Relaxed structures from a DFT study of atomic Cl adsorbed on Mo(110) precovered with 5.3 C per nm²

They can include metastable forms and reference structures, such as a clean host or a free molecule. Learned potentials proposed many of the starting structures, and made any amorphous part.

A slab (C6ClMo64), relaxed in rev-vdW-DF2 with the first 32 atoms held:
71
Lattice="10.9074 0 0 -3.6358 10.2836 0 0 0 22.5" pbc="T T F"
Mo 0 0 6
Mo 2.727 0 6
Mo 5.454 0 6
Mo 8.181 0 6
Mo -0.909 2.571 6
Mo 1.818 2.571 6
Mo 4.545 2.571 6
Mo 7.272 2.571 6
Mo -1.818 5.142 6
Mo 0.909 5.142 6
Mo 3.636 5.142 6
Mo 6.363 5.142 6
Mo -2.727 7.713 6
Mo 0 7.713 6
Mo 2.727 7.713 6
Mo 5.454 7.713 6
Mo 0.909 1.285 8.226
Mo 3.636 1.285 8.226
Mo 6.363 1.285 8.226
Mo 9.089 1.285 8.226
Mo 0 3.856 8.226
Mo 2.727 3.856 8.226
Mo 5.454 3.856 8.226
Mo 8.181 3.856 8.226
Mo -0.909 6.427 8.226
Mo 1.818 6.427 8.226
Mo 4.545 6.427 8.226
Mo 7.272 6.427 8.226
Mo -1.818 8.998 8.226
Mo 0.909 8.998 8.226
Mo 3.636 8.998 8.226
Mo 6.363 8.998 8.226
Mo 9.067 5.147 10.371
Mo 6.384 5.191 10.399
Mo -0.016 7.713 10.448
Mo 5.421 7.705 10.409
Mo -0.92 10.262 10.446
Mo 0.01 0.003 10.485
Mo 8.197 0.008 10.454
Mo 1.86 2.55 10.484
Mo 4.585 2.559 10.454
Mo 7.269 2.567 10.511
Mo 9.989 2.561 10.455
Mo 0.868 5.13 10.452
Mo 3.629 5.116 10.466
Mo 2.688 7.672 10.522
Mo 8.174 7.725 10.469
Mo 1.838 10.277 10.545
Mo 3.736 1.066 12.643
Mo 9.238 1.248 12.648
Mo -0.271 3.914 12.637
Mo 4.469 6.503 12.569
Mo 7.294 6.453 12.597
Mo 6.225 8.766 12.635
Mo 3.666 9.293 12.65
Mo 8.126 3.969 12.665
Mo 5.642 4.18 12.662
Mo -1.042 6.443 12.662
Mo -1.938 9.24 12.708
Mo 1.154 1.792 12.82
Mo 3.143 3.686 12.809
Mo 1.65 5.779 12.812
Mo 0.877 8.509 12.779
C 1.861 10.253 12.819
C 2.697 7.521 12.907
Mo 6.446 1.702 12.986
C 0.03 0.135 13.104
C 4.719 2.608 13.628
C 1.389 3.792 13.733
C -0.784 8.019 13.811
Cl 8.182 2.376 14.647

A slab (C6ClMo64), relaxed in rev-vdW-DF2 with the first 32 atoms held:
71
Lattice="10.9074 0 0 -3.6358 10.2836 0 0 0 22.5" pbc="T T F"
Mo 0 0 6
Mo 2.727 0 6
Mo 5.454 0 6
Mo 8.181 0 6
Mo -0.909 2.571 6
Mo 1.818 2.571 6
Mo 4.545 2.571 6
Mo 7.272 2.571 6
Mo -1.818 5.142 6
Mo 0.909 5.142 6
Mo 3.636 5.142 6
Mo 6.363 5.142 6
Mo -2.727 7.713 6
Mo 0 7.713 6
Mo 2.727 7.713 6
Mo 5.454 7.713 6
Mo 0.909 1.285 8.226
Mo 3.636 1.285 8.226
Mo 6.363 1.285 8.226
Mo 9.089 1.285 8.226
Mo 0 3.856 8.226
Mo 2.727 3.856 8.226
Mo 5.454 3.856 8.226
Mo 8.181 3.856 8.226
Mo -0.909 6.427 8.226
Mo 1.818 6.427 8.226
Mo 4.545 6.427 8.226
Mo 7.272 6.427 8.226
Mo -1.818 8.998 8.226
Mo 0.909 8.998 8.226
Mo 3.636 8.998 8.226
Mo 6.363 8.998 8.226
Mo 8.197 0.011 10.45
Mo -0.905 2.558 10.444
Mo 7.275 2.578 10.449
Mo 0.866 5.13 10.446
Mo 6.363 5.186 10.444
Mo 9.058 5.154 10.385
Mo 5.432 7.7 10.414
Mo 0.009 0.001 10.488
Mo 1.871 2.544 10.484
Mo 4.599 2.555 10.452
Mo 3.648 5.111 10.492
Mo -2.718 7.731 10.453
Mo -0.02 7.706 10.453
Mo 2.683 7.675 10.528
Mo -0.915 10.265 10.454
Mo 1.833 10.267 10.533
Mo 9.217 1.3 12.627
Mo 8.156 3.942 12.562
Mo 4.43 6.56 12.578
Mo 6.225 8.825 12.601
Mo 3.708 1.021 12.662
Mo -0.305 3.906 12.677
Mo -1.053 6.458 12.671
Mo 7.314 6.483 12.651
Mo -1.947 9.271 12.73
Mo 3.666 9.318 12.656
Mo 6.451 1.712 12.761
Mo 1.165 1.811 12.844
Mo 3.171 3.708 12.772
Mo 1.639 5.78 12.79
Mo 0.865 8.52 12.788
Mo 5.739 4.265 12.884
C 2.675 7.539 12.917
C 1.861 10.25 12.875
C 0.018 0.177 13.129
C 4.751 2.595 13.491
C 1.408 3.813 13.699
C -0.786 8.03 13.822
Cl 5.78 6.011 14.664

A slab (C6ClMo64), relaxed in rev-vdW-DF2 with the first 32 atoms held:
71
Lattice="10.9074 0 0 -3.6358 10.2836 0 0 0 22.5" pbc="T T F"
Mo 0 0 6
Mo 2.727 0 6
Mo 5.454 0 6
Mo 8.181 0 6
Mo -0.909 2.571 6
Mo 1.818 2.571 6
Mo 4.545 2.571 6
Mo 7.272 2.571 6
Mo -1.818 5.142 6
Mo 0.909 5.142 6
Mo 3.636 5.142 6
Mo 6.363 5.142 6
Mo -2.727 7.713 6
Mo 0 7.713 6
Mo 2.727 7.713 6
Mo 5.454 7.713 6
Mo 0.909 1.285 8.226
Mo 3.636 1.285 8.226
Mo 6.363 1.285 8.226
Mo 9.089 1.285 8.226
Mo 0 3.856 8.226
Mo 2.727 3.856 8.226
Mo 5.454 3.856 8.226
Mo 8.181 3.856 8.226
Mo -0.909 6.427 8.226
Mo 1.818 6.427 8.226
Mo 4.545 6.427 8.226
Mo 7.272 6.427 8.226
Mo -1.818 8.998 8.226
Mo 0.909 8.998 8.226
Mo 3.636 8.998 8.226
Mo 6.363 8.998 8.226
Mo 2.703 0.024 10.412
Mo 1.84 2.577 10.431
Mo 7.298 2.572 10.428
Mo -1.798 5.115 10.408
Mo 0.892 5.104 10.391
Mo 2.696 7.726 10.424
Mo 5.446 0.004 10.523
Mo 8.179 0.022 10.47
Mo -0.885 2.542 10.484
Mo 4.571 2.614 10.522
Mo 6.39 5.148 10.469
Mo 3.652 5.157 10.458
Mo -2.712 7.714 10.459
Mo 5.432 7.714 10.491
Mo -0.015 7.754 10.513
Mo 7.265 10.246 10.5
Mo 3.616 0.861 12.622
Mo 9.135 1.197 12.587
Mo 6.386 1.667 12.627
Mo 2.823 3.774 12.597
Mo 8.277 3.839 12.6
Mo 1.645 6.326 12.551
Mo 1.061 1.571 12.688
Mo -0.055 3.917 12.658
Mo 7.53 6.347 12.696
Mo -0.849 6.364 12.667
Mo -1.962 9.104 12.717
Mo 3.464 9.099 12.659
Mo 5.648 4.443 12.839
Mo 4.146 6.561 12.832
Mo 6.089 8.533 12.791
C 1.739 10.185 12.842
C 4.585 2.689 12.864
C 7.17 10.229 12.945
Mo 0.771 8.543 13.641
C 5.871 6.485 13.763
C 2.604 7.616 13.842
C -1.069 7.869 14.012
Cl 1.313 3.156 14.61

A slab (C6Mo64), relaxed in rev-vdW-DF2 with the first 32 atoms held:
70
Lattice="10.9074 0 0 -3.6358 10.2836 0 0 0 22.5" pbc="T T F"
Mo 0 0 6
Mo 2.727 0 6
Mo 5.454 0 6
Mo 8.181 0 6
Mo -0.909 2.571 6
Mo 1.818 2.571 6
Mo 4.545 2.571 6
Mo 7.272 2.571 6
Mo -1.818 5.142 6
Mo 0.909 5.142 6
Mo 3.636 5.142 6
Mo 6.363 5.142 6
Mo -2.727 7.713 6
Mo 0 7.713 6
Mo 2.727 7.713 6
Mo 5.454 7.713 6
Mo 0.909 1.285 8.226
Mo 3.636 1.285 8.226
Mo 6.363 1.285 8.226
Mo 9.089 1.285 8.226
Mo 0 3.856 8.226
Mo 2.727 3.856 8.226
Mo 5.454 3.856 8.226
Mo 8.181 3.856 8.226
Mo -0.909 6.427 8.226
Mo 1.818 6.427 8.226
Mo 4.545 6.427 8.226
Mo 7.272 6.427 8.226
Mo -1.818 8.998 8.226
Mo 0.909 8.998 8.226
Mo 3.636 8.998 8.226
Mo 6.363 8.998 8.226
Mo 2.709 0.019 10.418
Mo 1.849 2.587 10.414
Mo 7.295 2.572 10.43
Mo -1.803 5.111 10.409
Mo 0.894 5.111 10.38
Mo 2.699 7.727 10.428
Mo 5.445 0.007 10.528
Mo 8.18 0.021 10.465
Mo -0.893 2.539 10.457
Mo 4.58 2.603 10.511
Mo 3.644 5.156 10.467
Mo 6.392 5.154 10.471
Mo -2.712 7.718 10.47
Mo -0.006 7.749 10.526
Mo 5.428 7.718 10.496
Mo 7.265 10.255 10.499
Mo 3.591 0.897 12.638
Mo 9.136 1.193 12.591
Mo 1.018 1.583 12.632
Mo 6.381 1.685 12.634
Mo 2.828 3.802 12.569
Mo 8.282 3.832 12.603
Mo -0.009 3.866 12.606
Mo 1.639 6.264 12.589
Mo -0.851 6.328 12.666
Mo 7.543 6.35 12.714
Mo -1.979 9.12 12.725
Mo 3.461 9.122 12.661
Mo 5.649 4.459 12.848
Mo 4.14 6.578 12.825
Mo 6.086 8.531 12.804
C 1.723 10.208 12.828
C 4.577 2.71 12.877
C 7.156 10.23 12.999
Mo 0.752 8.54 13.559
C 5.87 6.49 13.76
C 2.581 7.63 13.812
C -1.086 7.854 13.98
